Relaxed structures from a DFT study of an O dangling bond (backed by one Si) near the interface of SiO2 on Si(111) (model 2)

They can include metastable forms and reference structures, such as a clean host or a free molecule. Learned potentials proposed many of the starting structures, and made any amorphous part.

A periodic cell (H3O84Si183, charge -1), relaxed in r2SCAN:
270
Lattice="11.5491 0 0 0 13.3358 0 0.6041 -0.0856 30.1759" pbc="T T T"
Si 9.864 3.305 0.678
Si 4.117 0.009 0.752
Si 2.172 3.231 0.799
Si 3.99 6.657 0.832
Si 0.054 0.035 0.864
Si 0.17 6.853 0.884
Si 5.966 9.903 0.856
Si 6.041 3.289 0.97
Si 7.866 6.624 1.012
Si 2.004 9.975 0.971
Si 7.827 0.038 1.141
Si 9.94 9.942 1.058
Si 2.054 5.52 1.515
Si 2.088 12.27 1.471
Si 0.193 2.24 1.637
Si 9.852 5.527 1.57
Si 3.995 8.872 1.626
Si 4.088 2.192 1.667
Si 5.91 5.529 1.679
Si 7.914 8.863 1.694
Si 5.918 12.139 1.693
Si 9.777 12.191 1.748
Si 7.985 2.278 1.785
Si 0.218 8.886 2.054
Si 2.091 5.518 3.932
Si 2.105 12.231 3.906
Si 0.212 2.203 4.001
Si 4.049 2.181 4.026
Si 5.933 5.538 4.032
Si 9.838 5.54 3.962
Si 4.025 8.875 4.004
Si 5.926 12.174 4.046
Si 7.907 2.228 4.106
Si 7.898 8.88 4.052
Si 9.8 12.202 4.087
Si 0.196 8.868 4.318
Si 2.116 1.079 4.805
Si 5.969 1.077 4.822
Si 9.835 1.102 4.839
Si 0.186 4.42 4.794
Si 4.008 4.418 4.793
Si 7.895 4.464 4.817
Si 2.149 7.71 4.848
Si 5.95 7.766 4.806
Si 3.987 11.097 4.799
Si 7.867 11.092 4.844
Si 9.782 7.722 4.879
Si 0.207 11.145 4.857
Si 2.121 1.071 7.175
Si 5.959 1.075 7.179
Si 9.825 1.087 7.194
Si 0.196 4.417 7.16
Si 4.024 4.419 7.164
Si 7.888 4.446 7.176
Si 2.138 7.732 7.197
Si 9.791 7.74 7.223
Si 5.954 7.764 7.173
Si 0.202 11.125 7.203
Si 4.018 11.097 7.164
Si 7.88 11.092 7.19
Si 5.959 3.308 7.941
Si 0.193 -0.009 8.008
Si 7.885 -0.024 7.976
Si 2.111 3.293 7.961
Si 9.81 3.316 7.955
Si 0.192 6.634 7.963
Si 4.047 6.635 7.986
Si 7.859 6.65 8.002
Si 2.111 9.974 7.957
Si 5.947 9.989 7.957
Si 9.815 9.986 7.956
Si 4.039 13.306 7.993
Si 2.12 3.283 10.324
Si 5.965 3.303 10.307
Si 9.813 3.304 10.314
Si 4.035 6.65 10.338
Si 11.745 6.636 10.317
Si 2.118 9.986 10.308
Si 5.964 9.991 10.317
Si 9.819 9.987 10.315
Si 7.88 13.303 10.335
Si 11.736 -0.026 10.359
Si 7.862 6.648 10.353
Si 4.049 13.304 10.363
Si 4.054 2.196 11.141
Si 7.887 2.189 11.111
Si 11.73 2.193 11.126
Si 2.115 5.505 11.095
Si 5.934 5.516 11.117
Si 9.804 5.53 11.078
Si 4.039 8.894 11.103
Si 7.889 8.885 11.108
Si 11.746 8.87 11.083
Si 2.114 12.197 11.135
Si 9.798 12.201 11.136
Si 5.968 12.189 11.173
Si 2.114 5.49 13.445
Si 9.801 5.527 13.419
Si 11.764 8.872 13.43
Si 4.076 2.195 13.516
Si 7.895 2.184 13.472
Si 11.73 2.181 13.483
Si 5.909 5.518 13.463
Si 4.044 8.924 13.456
Si 7.906 8.88 13.464
Si 2.11 12.203 13.496
Si 9.788 12.201 13.501
Si 5.979 12.176 13.558
Si 7.857 4.428 14.177
Si 11.707 4.407 14.212
Si 2.15 7.727 14.151
Si 9.843 7.75 14.182
Si 5.952 7.764 14.167
Si 2.13 1.097 14.251
Si 6 1.065 14.331
Si 9.806 1.084 14.325
Si 11.715 11.091 14.251
Si 4.005 4.405 14.352
Si 4.012 11.133 14.372
Si 7.91 11.06 14.38
Si 7.814 4.459 16.5
Si 2.201 7.694 16.469
Si 9.913 7.721 16.514
Si 5.965 7.785 16.489
Si 2.145 1.108 16.602
Si 11.673 4.396 16.55
Si 11.703 11.084 16.603
Si 6.067 1.057 16.71
Si 9.797 1.084 16.716
Si 3.981 4.384 16.759
Si 7.95 10.994 16.783
Si 3.99 11.177 16.782
Si 7.915 6.699 17.193
Si 11.844 6.599 17.28
Si 2.037 9.881 17.275
Si 11.785 -0.008 17.379
Si 5.979 3.308 17.413
Si 9.682 3.379 17.365
Si 4.119 6.657 17.406
Si 5.914 9.964 17.376
Si 1.961 3.288 17.455
Si 9.91 9.834 17.527
Si 4.079 0.159 17.561
Si 7.949 13.203 17.606
O 7.895 6.79 18.827
H 6.1 3.36 18.9
O 1.688 9.519 18.86
O 11.886 0.071 19.026
O 9.424 3.628 18.984
O 4.263 6.837 19.049
O 1.643 3.216 19.079
O 4.17 0.662 19.151
Si 0.549 6.655 19.608
Si 5.572 9.771 19.665
Si 10.175 9.117 19.82
Si 8.247 -0.049 19.995
O 3.993 9.824 20.012
O 2.125 11.732 20.007
O 10.986 7.731 20.083
O 9.076 1.306 20.152
O 1.978 7.165 20.199
Si 7.606 7.612 20.169
O 6.188 8.376 20.21
Si 2.416 10.147 20.169
O 11.86 5.181 20.268
Si 1.17 12.988 20.341
Si 9.526 2.82 20.381
Si 0.834 3.641 20.422
O 8.687 8.8 20.386
Si 3.5 6.697 20.469
O 6.278 10.989 20.463
Si 3.808 0.7 20.741
O 9.118 12.116 20.726
O 11.091 2.744 20.764
O 10.875 10.24 20.762
O 6.881 0.099 20.88
O 2.195 0.779 20.872
O 3.547 5.137 20.882
O 7.604 6.467 21.287
H 1.928 9.633 21.441
Si 5.949 12.232 21.438
O 4.396 12.66 21.365
O 8.576 3.464 21.509
Si 10.425 11.593 21.528
O 11.639 12.657 21.481
O 4.458 1.89 21.626
O 1.813 3.412 21.687
O 4.087 7.479 21.754
Si 2.84 4.534 22.212
O 1.877 5.687 22.86
Si 7.593 6.471 22.892
O 6.501 2.714 23.043
Si 7.94 3.462 23.004
O 5.091 9.497 23.012
O 6.255 11.877 22.973
Si 4.886 2.546 23.06
Si 4.82 7.904 23.125
O 10.202 11.295 23.09
O 4.014 3.935 23.154
O 8.924 7.249 23.34
O 6.226 7.16 23.385
O 7.634 4.974 23.455
O 11.041 4.562 23.659
Si 5.924 10.584 23.88
O 9.057 2.85 24.018
Si 0.677 5.643 23.953
O 11.456 7.077 24.163
O 7.352 9.94 24.264
O 4.509 1.696 24.381
O 3.905 7.571 24.423
Si 9.901 7.379 24.613
Si 10.681 11.575 24.616
O 11.604 2.244 24.672
Si 10.467 3.385 24.651
O 11.345 13.037 24.764
O 11.803 10.513 25.122
O 5.011 11.023 25.131
O 9.597 8.844 25.213
O 2.249 0.788 25.253
O 1.461 5.107 25.264
Si 0.632 0.937 25.414
Si 8.453 9.966 25.439
O 9.301 11.358 25.471
O 9.459 6.324 25.738
Si 3.693 1.372 25.75
Si 3.881 7.534 26.047
O 10.241 3.933 26.164
O 2.587 10.796 26.224
Si 4.163 10.528 26.426
O 2.382 7.185 26.539
O 4.604 0.365 26.639
O 4.369 8.947 26.642
Si 1.022 10.557 26.553
O 3.44 2.669 26.686
Si 1.577 5.793 26.725
O 4.874 6.422 26.657
O 7.552 9.756 26.769
Si 10.164 5.392 26.871
O 11.899 1.028 26.999
O 11.618 6.013 27.211
O 0.751 9.207 27.417
O 11.998 11.789 27.41
O 6.965 12.786 27.562
O 2.371 4.834 27.727
O 4.739 11.335 27.694
O 9.734 13.116 27.671
Si 5.343 12.839 27.804
Si 11.334 13.174 27.931
Si 3.424 3.638 27.976
Si 5.296 5.888 28.128
O 4.899 4.31 28.17
O 9.312 5.57 28.209
O 6.86 6.169 28.3
Si 7.861 9.618 28.354
Si 8.381 12.578 28.362
O 8.638 8.196 28.487
O 8.645 10.998 28.721
Si 8.301 6.628 28.888
Si 0.793 8.96 29.018
O 4.964 0.049 29.284
O 2.965 2.901 29.337
O 10.485 3.091 29.302
O 4.533 6.646 29.345
O 11.835 0.015 29.44
O 6.585 9.606 29.366
O 0.799 7.392 29.495
O 2.175 9.662 29.551
O 11.028 9.697 29.649
O 8.229 0.105 29.698
H 6.719 3.17 29.661

A periodic cell (H3O84Si183, charge +1), relaxed in r2SCAN:
270
Lattice="11.5491 0 0 0 13.3358 0 0.6041 -0.0856 30.1759" pbc="T T T"
Si 4.11 0.003 0.72
Si 9.828 3.299 0.709
Si 11.564 0.035 0.838
Si 2.174 3.237 0.77
Si 3.988 6.662 0.808
Si 5.959 9.88 0.828
Si 6.028 3.296 0.946
Si 0.179 6.857 0.864
Si 7.864 6.6 0.982
Si 9.929 9.928 1.033
Si 1.987 9.98 0.953
Si 7.808 0.023 1.116
Si 2.071 5.524 1.523
Si 2.09 12.286 1.478
Si 9.879 5.553 1.597
Si 3.996 8.877 1.626
Si 0.234 2.231 1.657
Si 4.1 2.178 1.668
Si 5.918 5.531 1.686
Si 7.925 8.844 1.694
Si 5.917 12.12 1.691
Si 7.966 2.26 1.797
Si 9.772 12.18 1.752
Si 0.222 8.893 2.053
Si 2.092 5.518 3.934
Si 2.1 12.232 3.904
Si 0.204 2.205 4.012
Si 4.047 2.183 4.021
Si 5.928 5.538 4.033
Si 9.838 5.538 3.977
Si 4.018 8.876 4
Si 7.89 8.875 4.047
Si 5.92 12.168 4.04
Si 7.903 2.227 4.112
Si 9.794 12.198 4.087
Si 0.19 8.867 4.314
Si 2.127 1.078 4.814
Si 5.972 1.071 4.829
Si 0.196 4.427 4.815
Si 4.012 4.419 4.805
Si 7.895 4.467 4.827
Si 5.949 7.768 4.814
Si 3.987 11.097 4.809
Si 9.836 1.098 4.853
Si 2.153 7.711 4.856
Si 9.782 7.73 4.891
Si 0.209 11.149 4.864
Si 7.867 11.089 4.852
Si 2.117 1.074 7.181
Si 5.956 1.074 7.183
Si 9.821 1.087 7.204
Si 0.195 4.417 7.176
Si 4.021 4.418 7.171
Si 7.886 4.446 7.183
Si 2.133 7.733 7.202
Si 9.787 7.739 7.232
Si 5.949 7.765 7.178
Si 0.199 11.124 7.207
Si 4.013 11.097 7.171
Si 7.874 11.091 7.195
Si 0.195 -0.008 8.017
Si 7.886 -0.024 7.986
Si 2.113 3.296 7.976
Si 5.96 3.309 7.951
Si 9.81 3.317 7.968
Si 0.193 6.638 7.975
Si 4.047 6.636 7.993
Si 7.857 6.652 8.012
Si 2.111 9.975 7.969
Si 5.945 9.989 7.968
Si 9.815 9.99 7.965
Si 4.04 13.308 8
Si 2.118 3.284 10.337
Si 5.962 3.304 10.315
Si 9.809 3.304 10.323
Si 11.741 6.638 10.326
Si 4.031 6.652 10.344
Si 2.113 9.987 10.317
Si 5.96 9.992 10.325
Si 9.815 9.989 10.322
Si 7.876 13.304 10.343
Si 4.045 -0.03 10.369
Si 11.733 -0.025 10.366
Si 7.858 6.649 10.36
Si 7.885 2.191 11.12
Si 11.729 2.195 11.136
Si 2.114 5.509 11.105
Si 5.932 5.518 11.125
Si 9.803 5.533 11.088
Si 4.037 8.896 11.113
Si 7.888 8.887 11.116
Si 11.744 8.873 11.093
Si 2.113 12.199 11.144
Si 9.798 12.204 11.145
Si 4.054 2.199 11.152
Si 5.966 12.191 11.181
Si 9.796 5.529 13.426
Si 11.759 8.875 13.437
Si 4.073 2.197 13.523
Si 7.891 2.185 13.479
Si 11.725 2.182 13.49
Si 2.11 5.492 13.453
Si 5.904 5.52 13.47
Si 4.04 8.927 13.463
Si 7.902 8.883 13.47
Si 2.105 12.204 13.503
Si 9.783 12.203 13.508
Si 5.974 12.178 13.565
Si 7.855 4.43 14.184
Si 11.706 4.409 14.218
Si 2.147 7.731 14.158
Si 5.951 7.766 14.173
Si 9.841 7.752 14.19
Si 2.128 1.1 14.258
Si 5.998 1.068 14.338
Si 9.804 1.086 14.333
Si 11.712 11.094 14.26
Si 4.003 4.408 14.361
Si 4.01 11.136 14.38
Si 7.908 11.063 14.387
Si 7.807 4.461 16.505
Si 2.194 7.695 16.475
Si 9.909 7.723 16.52
Si 5.96 7.79 16.493
Si 2.137 1.109 16.606
Si 11.667 4.398 16.554
Si 11.695 11.086 16.611
Si 6.063 1.06 16.714
Si 9.79 1.086 16.721
Si 3.977 4.386 16.765
Si 7.945 10.997 16.787
Si 3.985 11.179 16.786
Si 7.912 6.702 17.198
Si 11.841 6.601 17.287
Si 2.033 9.884 17.281
Si 11.78 -0.005 17.384
Si 5.975 3.31 17.419
Si 9.679 3.383 17.369
Si 4.117 6.661 17.409
Si 5.911 9.968 17.38
Si 1.958 3.291 17.461
Si 9.905 9.836 17.535
Si 4.075 0.162 17.564
Si 7.944 13.206 17.61
O 7.89 6.792 18.828
H 6.098 3.361 18.906
O 1.685 9.522 18.862
O 11.879 0.077 19.027
O 9.429 3.637 18.983
O 4.263 6.841 19.047
O 4.166 0.666 19.147
O 1.639 3.216 19.081
Si 0.548 6.655 19.616
Si 5.568 9.776 19.672
Si 10.171 9.116 19.83
Si 8.242 -0.041 19.997
O 3.988 9.83 20.009
O 2.12 11.737 20
O 9.071 1.315 20.141
O 10.983 7.731 20.085
O 1.979 7.167 20.196
Si 7.6 7.613 20.173
O 6.183 8.379 20.208
Si 2.412 10.153 20.173
O 11.859 5.18 20.271
Si 1.167 12.993 20.343
Si 9.525 2.826 20.381
Si 0.832 3.641 20.427
O 8.682 8.798 20.391
Si 3.5 6.697 20.467
O 6.277 10.995 20.463
Si 3.804 0.706 20.739
O 9.117 12.121 20.717
O 11.09 2.743 20.766
O 10.872 10.242 20.763
O 6.877 0.107 20.879
O 2.191 0.785 20.87
O 3.547 5.136 20.873
O 7.591 6.465 21.287
H 1.924 9.641 21.445
Si 5.945 12.239 21.437
O 4.392 12.666 21.362
O 8.575 3.472 21.506
Si 10.42 11.599 21.523
O 11.637 12.659 21.483
O 4.458 1.898 21.616
O 1.814 3.413 21.69
O 4.088 7.478 21.751
Si 2.845 4.535 22.207
O 1.885 5.692 22.854
Si 7.587 6.47 22.892
Si 4.889 2.552 23.049
O 6.503 2.714 23.04
Si 7.939 3.466 23
O 5.085 9.501 23.009
O 6.251 11.884 22.973
Si 4.819 7.907 23.12
O 10.187 11.302 23.085
O 4.018 3.939 23.151
O 8.922 7.25 23.332
O 6.224 7.166 23.392
O 7.633 4.976 23.461
O 11.042 4.57 23.647
Si 0.681 5.649 23.938
Si 5.924 10.586 23.87
O 9.06 2.853 24.013
O 11.46 7.082 24.159
O 7.352 9.94 24.251
O 4.509 1.696 24.369
O 3.9 7.578 24.419
Si 10.47 3.39 24.633
Si 9.904 7.385 24.598
Si 10.671 11.584 24.604
O 11.612 2.254 24.661
O 11.333 13.044 24.765
O 11.8 10.528 25.113
O 5.023 11.019 25.136
O 2.247 0.781 25.246
O 9.605 8.851 25.201
O 1.46 5.113 25.257
Si 0.631 0.943 25.397
Si 8.456 9.966 25.419
O 9.298 11.361 25.472
Si 3.691 1.368 25.729
O 9.459 6.342 25.739
Si 3.883 7.534 26.037
O 10.252 3.939 26.152
O 2.592 10.784 26.216
Si 4.169 10.518 26.418
O 2.39 7.185 26.549
Si 1.027 10.56 26.533
O 4.6 0.363 26.629
O 4.876 6.414 26.644
O 4.378 8.94 26.649
O 3.439 2.661 26.676
Si 1.578 5.795 26.713
Si 10.173 5.399 26.848
O 7.559 9.748 26.757
O 11.898 1.032 26.988
O 11.622 6.018 27.214
O 0.746 9.206 27.398
O 12.018 11.783 27.422
O 6.963 12.779 27.555
O 2.365 4.831 27.723
O 4.734 11.33 27.695
O 9.735 13.101 27.66
Si 5.338 12.831 27.779
Si 11.336 13.168 27.902
Si 3.419 3.636 27.953
Si 5.296 5.88 28.107
O 4.892 4.305 28.176
O 9.323 5.547 28.2
O 6.86 6.152 28.297
Si 7.863 9.607 28.334
Si 8.38 12.565 28.34
O 8.641 8.185 28.487
O 8.633 10.99 28.729
Si 8.307 6.612 28.854
Si 0.789 8.961 28.989
O 4.968 0.048 29.269
O 2.96 2.897 29.326
O 10.542 3.088 29.34
O 4.54 6.646 29.333
O 11.814 0.037 29.426
O 6.585 9.581 29.353
O 0.8 7.395 29.489
O 2.165 9.666 29.542
H 6.725 3.164 29.641
O 11.023 9.689 29.636
O 8.238 0.103 29.681

A periodic cell (H3O84Si183, net moment 1 μB), relaxed in r2SCAN:
270
Lattice="11.5491 0 0 0 13.3358 0 0.6041 -0.0856 30.1759" pbc="T T T"
Si 4.112 0.004 0.733
Si 9.832 3.306 0.725
Si 0.025 0.032 0.848
Si 2.175 3.24 0.782
Si 3.992 6.663 0.818
Si 5.963 9.886 0.839
Si 0.184 6.857 0.873
Si 6.029 3.296 0.958
Si 7.867 6.606 0.995
Si 9.934 9.931 1.043
Si 1.993 9.98 0.961
Si 7.814 0.023 1.125
Si 2.068 5.524 1.521
Si 2.087 12.282 1.477
Si 9.875 5.553 1.597
Si 3.994 8.877 1.627
Si 0.227 2.229 1.656
Si 4.092 2.18 1.67
Si 5.914 5.532 1.686
Si 7.921 8.849 1.695
Si 5.914 12.124 1.691
Si 7.962 2.259 1.8
Si 9.77 12.181 1.751
Si 0.219 8.89 2.055
Si 2.094 5.52 3.936
Si 2.102 12.231 3.908
Si 0.206 2.206 4.017
Si 4.048 2.183 4.027
Si 5.931 5.539 4.037
Si 9.839 5.54 3.981
Si 4.022 8.876 4.004
Si 5.923 12.169 4.043
Si 7.904 2.227 4.118
Si 7.894 8.877 4.051
Si 9.797 12.199 4.089
Si 0.195 8.867 4.318
Si 2.122 1.078 4.812
Si 5.968 1.072 4.828
Si 0.194 4.426 4.812
Si 4.01 4.419 4.802
Si 7.893 4.466 4.826
Si 5.948 7.768 4.813
Si 3.986 11.097 4.806
Si 7.866 11.09 4.849
Si 9.833 1.097 4.85
Si 2.151 7.712 4.855
Si 9.782 7.73 4.889
Si 0.207 11.146 4.862
Si 2.118 1.073 7.182
Si 5.958 1.074 7.184
Si 9.823 1.087 7.204
Si 0.197 4.418 7.175
Si 4.024 4.419 7.171
Si 7.888 4.446 7.185
Si 2.137 7.732 7.203
Si 9.791 7.74 7.232
Si 5.952 7.765 7.178
Si 0.201 11.124 7.208
Si 4.016 11.097 7.17
Si 7.877 11.091 7.195
Si 5.959 3.308 7.948
Si 0.193 -0.009 8.015
Si 2.113 3.294 7.971
Si 9.81 3.316 7.964
Si 0.192 6.637 7.972
Si 4.047 6.636 7.991
Si 7.858 6.652 8.009
Si 2.11 9.974 7.964
Si 5.945 9.989 7.964
Si 9.814 9.988 7.962
Si 4.038 13.307 7.998
Si 7.884 13.311 7.982
Si 2.12 3.284 10.333
Si 5.964 3.303 10.314
Si 9.812 3.304 10.321
Si 11.744 6.637 10.325
Si 4.034 6.651 10.343
Si 2.116 9.987 10.314
Si 5.963 9.992 10.322
Si 9.818 9.988 10.321
Si 7.878 13.304 10.341
Si 4.047 -0.031 10.368
Si 11.736 -0.026 10.365
Si 7.861 6.649 10.359
Si 4.054 2.197 11.147
Si 7.886 2.189 11.116
Si 11.73 2.193 11.131
Si 2.115 5.506 11.101
Si 5.933 5.517 11.121
Si 9.803 5.531 11.084
Si 4.038 8.894 11.108
Si 7.889 8.886 11.112
Si 11.745 8.871 11.089
Si 2.113 12.197 11.14
Si 9.797 12.202 11.141
Si 5.966 12.19 11.177
Si 2.113 5.491 13.45
Si 9.8 5.528 13.424
Si 11.763 8.873 13.435
Si 4.076 2.196 13.521
Si 7.895 2.184 13.477
Si 11.729 2.181 13.487
Si 5.908 5.518 13.467
Si 4.043 8.925 13.46
Si 7.905 8.881 13.468
Si 2.109 12.203 13.5
Si 9.787 12.202 13.506
Si 5.977 12.176 13.562
Si 7.856 4.428 14.18
Si 11.706 4.407 14.214
Si 2.149 7.729 14.153
Si 5.951 7.765 14.168
Si 9.842 7.751 14.185
Si 2.129 1.098 14.254
Si 5.999 1.066 14.334
Si 9.805 1.084 14.328
Si 11.714 11.092 14.254
Si 4.005 4.406 14.356
Si 4.011 11.133 14.375
Si 7.909 11.061 14.383
Si 7.813 4.459 16.502
Si 2.2 7.695 16.471
Si 9.912 7.722 16.516
Si 5.964 7.786 16.489
Si 2.143 1.108 16.604
Si 11.672 4.396 16.551
Si 11.701 11.085 16.606
Si 6.066 1.058 16.712
Si 9.796 1.084 16.718
Si 3.981 4.384 16.762
Si 7.948 10.995 16.785
Si 3.989 11.177 16.784
Si 7.914 6.7 17.193
Si 11.843 6.6 17.28
Si 2.035 9.882 17.276
Si 11.784 -0.008 17.38
Si 5.978 3.308 17.415
Si 9.682 3.38 17.364
Si 4.119 6.658 17.404
Si 5.913 9.964 17.376
Si 1.961 3.289 17.456
Si 9.908 9.834 17.528
Si 4.077 0.159 17.56
Si 7.948 13.204 17.605
O 7.892 6.792 18.825
H 6.101 3.36 18.901
O 1.687 9.52 18.86
O 11.884 0.072 19.026
O 9.427 3.631 18.982
O 4.266 6.84 19.046
O 4.169 0.661 19.148
O 1.641 3.215 19.079
Si 0.549 6.655 19.608
Si 5.57 9.773 19.666
Si 10.175 9.116 19.822
Si 8.245 -0.046 19.993
O 3.991 9.825 20.011
O 2.124 11.733 20.006
O 9.075 1.31 20.148
O 10.986 7.731 20.083
O 1.98 7.165 20.195
Si 7.604 7.613 20.168
O 6.186 8.378 20.211
Si 2.414 10.149 20.17
O 11.86 5.181 20.269
Si 1.169 12.99 20.341
Si 9.526 2.822 20.379
Si 0.833 3.641 20.422
O 8.686 8.798 20.388
Si 3.501 6.697 20.464
O 6.277 10.992 20.462
Si 3.806 0.702 20.738
O 9.117 12.118 20.72
O 11.091 2.744 20.766
O 10.874 10.24 20.761
O 6.881 0.103 20.878
O 2.193 0.781 20.872
O 3.55 5.136 20.875
O 7.599 6.466 21.284
H 1.926 9.635 21.442
Si 5.948 12.235 21.435
O 4.395 12.664 21.366
O 8.576 3.467 21.506
Si 10.423 11.596 21.522
O 11.639 12.658 21.482
O 4.458 1.894 21.619
O 1.813 3.413 21.687
O 4.087 7.477 21.751
Si 2.844 4.534 22.205
O 1.883 5.69 22.855
Si 7.591 6.47 22.889
O 6.502 2.715 23.042
Si 7.94 3.464 22.999
O 5.088 9.498 23.009
O 6.256 11.88 22.971
Si 4.888 2.55 23.052
Si 4.821 7.904 23.119
O 10.195 11.298 23.085
O 4.016 3.937 23.151
O 8.923 7.25 23.334
O 6.226 7.162 23.387
O 7.636 4.975 23.457
O 11.042 4.567 23.651
Si 0.681 5.646 23.941
Si 5.925 10.584 23.872
O 9.059 2.852 24.014
O 11.459 7.079 24.16
O 7.353 9.938 24.256
O 4.509 1.697 24.374
O 3.905 7.574 24.419
Si 10.469 3.388 24.638
Si 9.903 7.384 24.601
Si 10.676 11.58 24.606
O 11.61 2.251 24.666
O 11.338 13.041 24.764
O 11.802 10.523 25.117
O 5.02 11.02 25.132
O 2.248 0.784 25.25
O 9.604 8.849 25.205
O 1.461 5.11 25.258
Si 0.632 0.94 25.403
Si 8.456 9.966 25.426
O 9.3 11.36 25.47
Si 3.693 1.369 25.737
O 9.457 6.337 25.737
Si 3.886 7.533 26.039
O 10.249 3.938 26.156
O 2.592 10.79 26.218
Si 4.168 10.522 26.419
O 2.39 7.184 26.543
Si 1.027 10.559 26.541
O 4.603 0.364 26.632
O 4.879 6.418 26.65
O 4.375 8.943 26.644
O 3.439 2.664 26.68
Si 1.579 5.795 26.715
O 7.559 9.749 26.762
Si 10.17 5.399 26.853
O 11.896 1.03 26.991
O 11.621 6.019 27.209
O 0.75 9.206 27.405
O 12.014 11.785 27.419
O 6.964 12.781 27.558
O 2.366 4.832 27.723
O 4.737 11.332 27.693
O 9.735 13.105 27.663
Si 5.341 12.834 27.789
Si 11.335 13.169 27.912
Si 3.42 3.637 27.962
Si 5.299 5.883 28.115
O 4.894 4.308 28.173
O 9.323 5.55 28.203
O 6.864 6.152 28.298
Si 7.864 9.608 28.342
Si 8.38 12.568 28.349
O 8.642 8.184 28.485
O 8.639 10.991 28.725
Si 8.308 6.614 28.868
Si 0.792 8.961 29.001
O 4.966 0.048 29.274
O 2.961 2.9 29.33
O 4.542 6.648 29.337
O 11.819 0.034 29.431
O 10.55 3.091 29.35
O 6.587 9.586 29.357
O 0.803 7.393 29.491
O 2.17 9.666 29.545
O 11.025 9.691 29.639
O 8.237 0.104 29.687
H 6.725 3.165 29.651
